Relaxed structures from a DFT study of interstitial B in HfO2 (P21/c)

They can include metastable forms and reference structures, such as a clean host or a free molecule. Learned potentials proposed many of the starting structures, and made any amorphous part.

A periodic cell (BHf48O96, charge -1), relaxed in HSE06:
145
Lattice="-4.2489 10.3633 -5.2169 4.2489 10.3633 5.2169 11.0918 -5.1816 -5.2374" pbc="T T T"
Hf 7.698 5.431 -8.971
O 6.123 6.569 -7.932
O 6.628 3.848 -7.723
O 6.673 9.056 -7.737
O 8.477 6.01 -7.057
O 8.481 0.886 -7.046
O 3.368 6.017 -7.049
O 8.47 11.232 -7.023
Hf 5.086 4.965 -6.754
Hf 5.096 10.142 -6.754
Hf 2.218 7.556 -6.352
Hf 7.295 2.38 -6.312
Hf 7.31 7.545 -6.341
O -1.103 8.405 -6.157
O 3.971 8.595 -6.066
O 9.039 8.627 -6.066
O 9.01 -1.712 -6.046
O 3.912 3.457 -6.027
O 9.01 3.472 -6.02
O 10.822 -3.926 -5.364
O 10.843 1.294 -5.356
O 5.734 1.252 -5.337
O 0.677 6.383 -5.344
O 5.758 6.423 -5.336
O 10.848 6.431 -5.343
O 5.738 11.612 -5.339
O 10.846 11.607 -5.341
O 0.675 11.691 -5.328
O 1.321 9.018 -5.152
O 6.22 3.916 -5.105
O 6.24 9.1 -5.117
B -1.29 10.026 -4.464
O 8.036 1.721 -4.42
O 2.971 6.86 -4.434
O 8.064 6.894 -4.448
O 2.942 12.063 -4.415
O 8.042 12.08 -4.425
O -2.407 12.444 -4.255
Hf -0.336 7.919 -4.22
Hf 9.764 -2.351 -4.146
Hf 4.661 2.791 -4.129
Hf 9.751 2.803 -4.138
Hf 4.649 7.985 -4.147
Hf 9.766 7.994 -4.149
Hf -0.52 13.184 -4.124
Hf 4.64 13.153 -4.143
Hf 9.761 13.169 -4.143
Hf 6.844 0.208 -3.675
Hf 11.989 0.236 -3.714
Hf 1.793 5.37 -3.697
Hf 6.873 5.402 -3.705
Hf 11.988 5.398 -3.692
Hf 1.689 10.542 -3.734
Hf 6.869 10.574 -3.706
Hf 11.998 10.588 -3.717
Hf 6.87 15.761 -3.713
O 8.59 -0.86 -3.425
O 3.49 4.287 -3.4
O 8.592 4.32 -3.418
O -1.769 9.297 -3.37
O 3.468 9.481 -3.424
O 8.587 9.483 -3.424
O 3.479 14.668 -3.429
O 8.59 14.676 -3.441
O 5.309 1.346 -2.709
O 10.42 1.345 -2.735
O 0.239 6.496 -2.719
O 5.312 6.52 -2.726
O 10.417 6.525 -2.738
O 0.105 11.657 -2.739
O 5.304 11.689 -2.729
O 10.419 11.696 -2.733
O 5.296 16.872 -2.734
O 5.784 -1.33 -2.509
O 0.674 3.843 -2.492
O 5.804 3.86 -2.5
O 10.896 3.853 -2.506
O 0.645 9.03 -2.494
O 5.783 9.032 -2.502
O 10.895 9.032 -2.507
O 0.656 14.175 -2.501
O 5.783 14.2 -2.506
O 2.491 0.948 -1.826
O 7.63 0.866 -1.808
O 12.717 6.046 -1.811
O 2.523 6.051 -1.799
O 7.621 6.071 -1.814
O 2.458 11.219 -1.83
O 7.621 11.233 -1.825
O 2.46 16.322 -1.795
Hf -0.898 4.983 -1.529
Hf 4.242 4.966 -1.517
Hf 9.333 4.975 -1.527
Hf -0.883 10.148 -1.455
Hf 9.335 10.146 -1.531
Hf 4.2 10.152 -1.547
Hf -0.896 15.338 -1.523
Hf 4.219 15.307 -1.536
Hf 4.129 -0.209 -1.367
Hf 1.311 2.413 -1.059
Hf 6.451 2.374 -1.095
Hf 11.548 2.38 -1.093
Hf 1.332 7.553 -1.092
Hf 6.438 7.569 -1.083
Hf 11.547 7.563 -1.09
Hf 1.327 12.733 -1.093
Hf 6.444 12.732 -1.093
Hf 1.327 17.886 -1.093
O 3.054 3.46 -0.809
O 8.167 3.467 -0.809
O 13.261 3.455 -0.825
O 3.038 8.653 -0.805
O 8.144 8.664 -0.786
O 3.053 13.79 -0.815
O 9.982 6.44 -0.122
O 4.868 6.454 -0.115
O 4.866 11.617 -0.124
O 5.351 3.947 0.106
O 10.469 3.921 0.102
O 0.191 3.997 0.093
O 0.233 9.119 0.125
O 5.347 9.114 0.107
O 10.457 9.109 0.106
O 0.245 14.282 0.118
O 5.357 14.262 0.115
O 0.214 19.447 0.107
O 2.054 6.941 0.807
O 7.171 6.906 0.815
O 12.289 6.918 0.796
O 2.059 12.082 0.802
O 7.19 12.074 0.779
O 2.096 17.234 0.78
Hf 3.793 7.998 1.084
Hf 8.88 8.021 1.117
Hf 3.789 13.156 1.089
Hf 6.005 5.386 1.515
Hf 6.013 10.589 1.53
O 2.677 4.444 1.775
O 2.612 9.497 1.809
O 7.702 9.506 1.846
O 2.616 14.669 1.804
O 4.449 6.526 2.5
O 4.418 11.691 2.491
O 4.928 9.03 2.727
Hf 3.358 10.141 3.698

A periodic cell (BHf48O96, charge -3), relaxed in HSE06:
145
Lattice="-4.2489 10.3633 -5.2169 4.2489 10.3633 5.2169 11.0918 -5.1816 -5.2374" pbc="T T T"
Hf 7.852 5.419 -9.01
O 6.117 6.562 -7.936
O 6.611 3.848 -7.731
O 6.668 9.054 -7.746
O 8.48 0.899 -7.062
O 3.363 6.022 -7.057
O 8.444 6.036 -7.062
O 8.464 11.234 -7.031
Hf 5.097 4.977 -6.777
Hf 5.089 10.148 -6.768
Hf 2.205 7.569 -6.352
Hf 7.336 2.418 -6.31
Hf 7.286 7.546 -6.347
O -1.078 8.348 -6.231
O 9.005 -1.716 -6.057
O 3.965 8.602 -6.067
O 9.029 8.622 -6.067
O 3.918 3.459 -6.033
O 9.004 3.512 -5.971
O 10.806 -3.935 -5.39
O 10.837 1.291 -5.355
O 0.685 6.385 -5.357
O 10.829 11.611 -5.353
O 5.74 1.262 -5.34
O 5.746 6.428 -5.338
O 10.853 6.442 -5.323
O 5.74 11.615 -5.346
O 0.634 11.675 -5.313
O 1.287 9.023 -5.166
O 6.218 3.929 -5.103
O 6.234 9.111 -5.125
O 8.045 1.718 -4.423
O 2.972 6.871 -4.435
O 8.04 6.905 -4.439
O 2.925 12.05 -4.417
O 8.05 12.087 -4.428
O -2.525 12.506 -4.301
Hf 9.78 -2.375 -4.155
Hf 9.763 2.846 -4.169
Hf -0.397 7.961 -4.23
Hf 9.768 7.963 -4.163
Hf 9.784 13.185 -4.15
Hf 4.668 2.797 -4.13
Hf 4.642 8.001 -4.142
B -1.058 10.16 -4.064
Hf -0.583 13.078 -4.107
Hf 4.615 13.135 -4.147
Hf 6.842 0.215 -3.679
Hf 11.983 0.234 -3.718
Hf 1.786 5.395 -3.704
Hf 6.864 5.406 -3.699
Hf 11.969 5.392 -3.734
Hf 1.603 10.524 -3.68
Hf 6.883 10.576 -3.708
Hf 11.987 10.589 -3.727
Hf 6.865 15.76 -3.717
O 8.576 14.67 -3.451
O 8.588 -0.871 -3.432
O 3.49 4.296 -3.407
O 8.575 4.322 -3.392
O 3.466 9.482 -3.425
O 8.596 9.488 -3.43
O 3.482 14.668 -3.445
O -1.85 9.049 -3.252
O 10.421 1.349 -2.738
O 5.305 1.354 -2.704
O 0.22 6.493 -2.733
O 5.303 6.52 -2.722
O 10.403 6.514 -2.731
O 5.319 11.69 -2.734
O 10.421 11.697 -2.747
O 5.297 16.876 -2.745
O 0.312 11.879 -2.587
O 5.783 -1.331 -2.518
O 0.663 3.855 -2.51
O 5.797 3.861 -2.49
O 10.892 3.861 -2.503
O 0.78 8.972 -2.453
O 5.802 9.028 -2.513
O 10.894 9.019 -2.508
O 5.782 14.2 -2.508
O 0.669 14.273 -2.472
O 2.43 0.89 -1.774
O 7.626 0.866 -1.813
O 2.509 6.024 -1.791
O 12.708 6.036 -1.819
O 7.615 6.07 -1.805
O 2.509 11.218 -1.779
O 7.627 11.234 -1.819
O 2.467 16.313 -1.827
Hf -0.888 10.204 -1.715
Hf 4.192 10.149 -1.556
Hf 4.222 4.941 -1.506
Hf -0.908 4.998 -1.541
Hf 9.326 4.967 -1.521
Hf 9.348 10.151 -1.537
Hf -0.899 15.33 -1.529
Hf 4.228 15.328 -1.546
Hf 4.07 -0.24 -1.322
Hf 1.271 2.428 -1.089
Hf 6.426 2.357 -1.074
Hf 11.546 2.38 -1.099
Hf 1.325 7.553 -1.074
Hf 6.434 7.565 -1.079
Hf 11.55 7.553 -1.099
Hf 6.449 12.741 -1.092
Hf 1.332 17.873 -1.117
Hf 1.348 12.77 -1.049
O 3.046 3.41 -0.832
O 8.148 3.459 -0.808
O 13.265 3.461 -0.829
O 3.08 8.61 -0.81
O 8.147 8.665 -0.794
O 3.092 13.812 -0.809
O 4.874 6.429 -0.115
O 9.979 6.44 -0.121
O 4.886 11.618 -0.125
O 5.313 3.904 0.12
O 10.457 3.917 0.099
O 0.168 4.016 0.067
O 0.289 9.087 0.136
O 5.364 9.112 0.107
O 10.455 9.113 0.101
O 0.236 14.291 0.125
O 5.382 14.27 0.116
O 0.253 19.44 0.074
O 2.103 17.158 0.706
O 2.074 6.916 0.826
O 7.164 6.914 0.817
O 12.289 6.913 0.79
O 2.08 12.087 0.828
O 7.189 12.089 0.8
Hf 3.796 8 1.08
Hf 8.87 8.029 1.117
Hf 3.8 13.169 1.084
Hf 5.98 5.357 1.513
Hf 6.01 10.585 1.522
O 2.654 4.397 1.779
O 2.618 9.502 1.791
O 7.707 9.53 1.832
O 2.601 14.658 1.806
O 4.44 6.54 2.495
O 4.416 11.702 2.476
O 4.929 9.036 2.706
Hf 3.354 10.142 3.684

A periodic cell (BHf48O96, charge -2, net moment 1 μB), relaxed in HSE06:
145
Lattice="-4.2489 10.3633 -5.2169 4.2489 10.3633 5.2169 11.0918 -5.1816 -5.2374" pbc="T T T"
Hf 7.727 5.457 -8.891
O 6.146 6.553 -7.922
O 6.659 9.043 -7.731
O 6.623 3.865 -7.622
O 8.501 0.912 -7.08
O 8.487 11.245 -7.053
O 3.349 6.071 -7.029
O 8.496 6.072 -6.989
Hf 5.079 10.15 -6.761
Hf 5.071 4.965 -6.741
Hf 7.297 2.381 -6.327
Hf 2.174 7.562 -6.309
Hf 7.301 7.567 -6.308
O -0.988 8.461 -6.159
O 8.975 -1.655 -6.024
O 3.891 3.481 -6.005
O 9.016 3.474 -6.023
O 3.908 8.64 -6.035
O 9.024 8.652 -6.031
O -3.014 9.883 -5.652
O 10.753 -3.763 -5.366
O 5.736 1.265 -5.352
O 10.841 1.284 -5.364
O 5.701 11.617 -5.35
O 0.658 6.398 -5.327
O 5.737 6.443 -5.328
O 10.857 6.428 -5.341
O 10.837 11.508 -5.343
O 0.616 11.618 -5.338
O 6.198 3.926 -5.072
O 1.139 9.118 -5.095
O 6.218 9.111 -5.129
O 8.014 12.063 -4.462
O 8.048 1.723 -4.432
O 2.939 6.9 -4.418
O 8.037 6.916 -4.409
O 2.923 12.092 -4.419
O -2.195 12.175 -4.389
Hf 9.77 -2.359 -4.155
Hf 9.763 2.813 -4.152
Hf -0.461 7.982 -4.157
Hf 4.653 13.166 -4.15
Hf 9.774 13.206 -4.18
Hf 4.645 2.805 -4.135
Hf 4.651 7.988 -4.15
Hf 9.773 7.988 -4.148
Hf -0.467 13.186 -4.132
Hf 6.876 0.222 -3.715
Hf 11.99 0.227 -3.721
Hf 1.758 5.389 -3.699
Hf 6.865 5.401 -3.699
Hf 11.988 5.394 -3.703
Hf 1.753 10.581 -3.698
Hf 6.877 10.584 -3.725
Hf 11.986 10.604 -3.749
Hf 6.878 15.763 -3.699
O 8.583 -0.847 -3.42
O 3.471 4.303 -3.408
O 8.577 4.315 -3.424
O -1.617 9.484 -3.392
O 3.485 9.502 -3.432
O 8.591 9.492 -3.432
O 3.488 14.675 -3.444
O 8.53 14.651 -3.366
O 5.332 1.338 -2.741
O 10.414 1.337 -2.749
O 0.199 6.52 -2.737
O 5.301 6.52 -2.73
O 10.404 6.518 -2.736
O 0.192 11.698 -2.72
O 5.306 11.695 -2.739
O 10.431 11.697 -2.737
O 5.292 16.883 -2.731
O 5.802 -1.326 -2.518
O 0.671 3.838 -2.488
O 5.776 3.85 -2.487
O 10.875 3.854 -2.522
O 0.693 9.032 -2.495
O 5.79 9.021 -2.529
O 10.899 9.033 -2.521
O 0.673 14.198 -2.503
O 5.775 14.207 -2.506
O 2.634 1.001 -1.934
O 7.611 0.873 -1.812
O 7.604 6.042 -1.802
O 2.503 6.062 -1.818
O 12.722 6.085 -1.836
O 2.506 11.226 -1.812
O 7.621 11.241 -1.841
O 2.471 16.303 -1.803
Hf 4.225 -0.217 -1.556
Hf 9.342 10.159 -1.555
Hf -0.897 4.972 -1.529
Hf 4.213 4.966 -1.522
Hf 9.329 4.967 -1.535
Hf -0.893 10.14 -1.522
Hf 4.228 10.148 -1.548
Hf -0.881 15.331 -1.519
Hf 4.213 15.319 -1.53
Hf 1.366 17.962 -1.169
Hf 1.334 2.333 -1.074
Hf 6.434 2.374 -1.093
Hf 11.554 2.375 -1.102
Hf 1.324 7.562 -1.096
Hf 6.439 7.566 -1.102
Hf 11.552 7.566 -1.101
Hf 1.327 12.731 -1.083
Hf 6.444 12.739 -1.106
O 3.035 3.494 -0.792
O 8.151 3.455 -0.825
O 13.157 3.529 -0.818
O 8.164 8.638 -0.831
O 3.045 8.651 -0.822
O 3.067 13.787 -0.815
O 4.876 6.442 -0.129
O 9.977 6.447 -0.132
O 4.88 11.615 -0.128
O 5.368 9.115 0.044
O 5.358 3.928 0.107
O 10.44 3.936 0.101
O 0.23 3.977 0.107
O 0.242 9.107 0.111
O 10.457 9.121 0.093
O 0.27 14.234 0.118
O 5.358 14.267 0.117
B 0.283 19.45 0.122
O 7.204 12.068 0.735
O 2.066 6.906 0.785
O 7.171 6.92 0.808
O 12.276 6.924 0.795
O 2.086 12.061 0.797
O 2.11 17.252 0.75
Hf 3.794 7.994 1.058
Hf 8.904 7.989 1.07
Hf 3.791 13.164 1.088
Hf 6.012 5.389 1.518
Hf 6.017 10.585 1.492
O 2.622 4.339 1.794
O 2.585 9.469 1.811
O 7.743 9.508 1.763
O 2.616 14.667 1.796
O 4.444 6.514 2.473
O 4.472 11.687 2.484
O 4.935 9.004 2.564
Hf 3.37 10.165 3.698
